Relaxed structures: Pnma HfSi(210) on Pca21 ZrO2(100)

1 cell of HfSi(210) on 2 of ZrO2(100), with [001] along [001]; the film is strained by −0.5% and −2.5% in the plane and +0.8% along its normal. The learned potential PET-MAD placed the film on the substrate, for up to three pairs of terminations. DFT then relaxed up to 6 Å on each side of the interface, with the rest of the substrate held and the rest of the film rigid, and the same atoms of each slab alone.

The interface (20 Hf, 56 O, 20 Si and 28 Zr atoms), relaxed in r2SCAN+rVV10:
124
Lattice="0 5.0854 0 -10.1283 0 0 0 0 44.8" pbc="T T F"
O -10.102 3.837 7.103
O -5.038 3.837 7.103
O -7.619 1.144 7.285
O -2.555 1.144 7.285
Zr -8.912 2.555 8.052
Zr -3.848 2.555 8.052
Zr -6.298 5.036 8.208
Zr -1.234 5.036 8.208
O -7.389 3.485 8.908
O -2.325 3.485 8.908
O -10.031 1.267 9.164
O -4.967 1.267 9.164
O -10.017 3.8 9.701
O -4.953 3.8 9.701
O -7.363 0.863 10.03
O -2.299 0.863 10.03
Zr -6.277 2.543 10.649
Zr -1.213 2.543 10.649
Zr -8.939 5.065 10.937
Zr -3.875 5.065 10.937
O -7.923 3.311 11.532
O -2.859 3.311 11.532
O -5.242 1.264 11.951
O -0.178 1.264 11.951
O -5.248 3.803 12.272
O -0.184 3.803 12.272
O -7.954 0.709 12.743
O -2.889 0.709 12.743
Zr -8.949 2.551 13.279
Zr -3.885 2.551 13.279
Zr -6.244 0.008 13.604
Zr -1.179 0.008 13.604
O -7.239 3.252 14.14
O -2.175 3.252 14.14
O -9.934 1.272 14.667
O -4.869 1.272 14.667
O -9.934 3.814 14.851
O -4.869 3.814 14.851
O -7.239 0.709 15.379
O -2.175 0.709 15.379
Zr -6.244 2.551 15.915
Zr -1.179 2.551 15.915
Zr -8.949 0.008 16.239
Zr -3.885 0.008 16.239
O -7.954 3.252 16.776
O -2.889 3.252 16.776
O -5.259 1.272 17.303
O -0.195 1.272 17.303
O -5.259 3.814 17.487
O -0.195 3.814 17.487
O -7.954 0.709 18.015
O -2.889 0.709 18.015
Zr -8.949 2.551 18.551
Zr -3.885 2.551 18.551
Zr -6.244 0.008 18.875
Zr -1.179 0.008 18.875
O -7.239 3.252 19.411
O -2.175 3.252 19.411
O -9.94 1.274 19.913
O -4.87 1.251 19.885
O -9.938 3.824 20.174
O -4.88 3.797 20.156
O -7.265 0.74 20.636
O -2.175 0.733 20.671
Zr -6.282 2.544 21.197
Zr -1.153 2.533 21.207
Zr -8.93 0.002 21.542
Zr -3.854 5.054 21.476
O -2.799 3.303 22.103
O -7.884 3.37 22.109
O -5.17 1.268 22.425
O -0.186 1.233 22.532
O -5.209 3.807 22.82
O -0.121 3.759 22.903
O -7.847 0.937 23.24
O -2.967 0.678 23.42
Zr -3.925 2.485 23.857
Zr -6.212 0.067 24.006
Zr -8.989 2.442 23.965
Zr -1.278 4.929 24.124
O -2.189 3.127 24.702
O -7.553 3.775 24.729
O -5.444 1.672 24.938
O -10.042 0.903 25.057
Si -4.79 4.167 26.438
Si -9.863 3.117 26.61
Hf -2.329 3.032 26.748
Hf -7.474 4.181 26.744
Hf -5.402 1.681 27.106
Si -2.998 0.525 27.184
Hf -0.328 0.514 27.24
Si -8.043 1.622 27.348
Si -7.067 3.006 29.114
Si -2.019 4.233 29.108
Hf -4.686 4.239 29.217
Hf -9.745 3 29.281
Hf -7.693 0.417 29.814
Hf -2.643 1.724 29.78
Si -5.292 1.62 29.92
Si -0.245 0.525 29.953
Si -4.319 3.036 31.651
Si -9.408 4.186 31.657
Hf -7.005 2.978 31.812
Hf -1.941 4.244 31.813
Hf -4.955 0.435 32.34
Hf -10.021 1.703 32.341
Si -7.615 0.494 32.496
Si -2.578 1.644 32.502
Si -1.622 3.055 34.171
Si -6.684 4.166 34.172
Hf -4.292 2.966 34.368
Hf -9.353 4.262 34.367
Hf -2.268 0.436 34.909
Hf -7.334 1.702 34.91
Si -4.94 0.469 35.028
Si -10.004 1.674 35.027
Hf -1.623 2.994 36.814
Hf -6.686 4.234 36.814
Si -9.059 3.006 36.934
Si -3.993 4.222 36.936
Hf -9.725 0.42 37.322
Hf -4.66 1.72 37.324
Si -2.216 0.526 37.736
Si -7.281 1.615 37.739

The strained slab of Pnma HfSi(210) alone (20 Hf and 20 Si atoms), relaxed in r2SCAN+rVV10:
40
Lattice="0 5.0854 0 -10.1283 0 0 0 0 25.6" pbc="T T F"
Si -9.875 3.066 7.134
Si -4.811 4.12 7.133
Hf -2.362 2.947 7.551
Hf -7.426 4.239 7.552
Si -3.03 0.448 7.911
Si -8.094 1.653 7.912
Hf -0.35 0.436 8.053
Hf -5.415 1.665 8.052
Si -7.122 2.984 9.832
Si -2.058 4.202 9.831
Hf -9.79 2.967 9.97
Hf -4.726 4.22 9.968
Hf -7.752 0.404 10.502
Hf -2.687 1.696 10.501
Si -0.295 0.505 10.698
Si -5.359 1.598 10.697
Si -4.373 3.018 12.375
Si -9.463 4.168 12.38
Hf -7.06 2.961 12.535
Hf -1.996 4.226 12.537
Hf -5.009 0.417 13.063
Hf -10.076 1.685 13.065
Si -7.67 0.476 13.22
Si -2.632 1.626 13.226
Si -1.676 3.037 14.895
Si -6.738 4.148 14.896
Hf -4.347 2.949 15.092
Hf -9.408 4.244 15.091
Hf -2.322 0.418 15.632
Hf -7.388 1.685 15.633
Si -4.995 0.451 15.751
Si -10.059 1.656 15.751
Hf -1.677 2.976 17.538
Hf -6.74 4.216 17.538
Si -9.113 2.988 17.658
Si -4.048 4.204 17.659
Hf -9.779 0.403 18.046
Hf -4.715 1.702 18.048
Si -2.271 0.508 18.46
Si -7.336 1.597 18.462
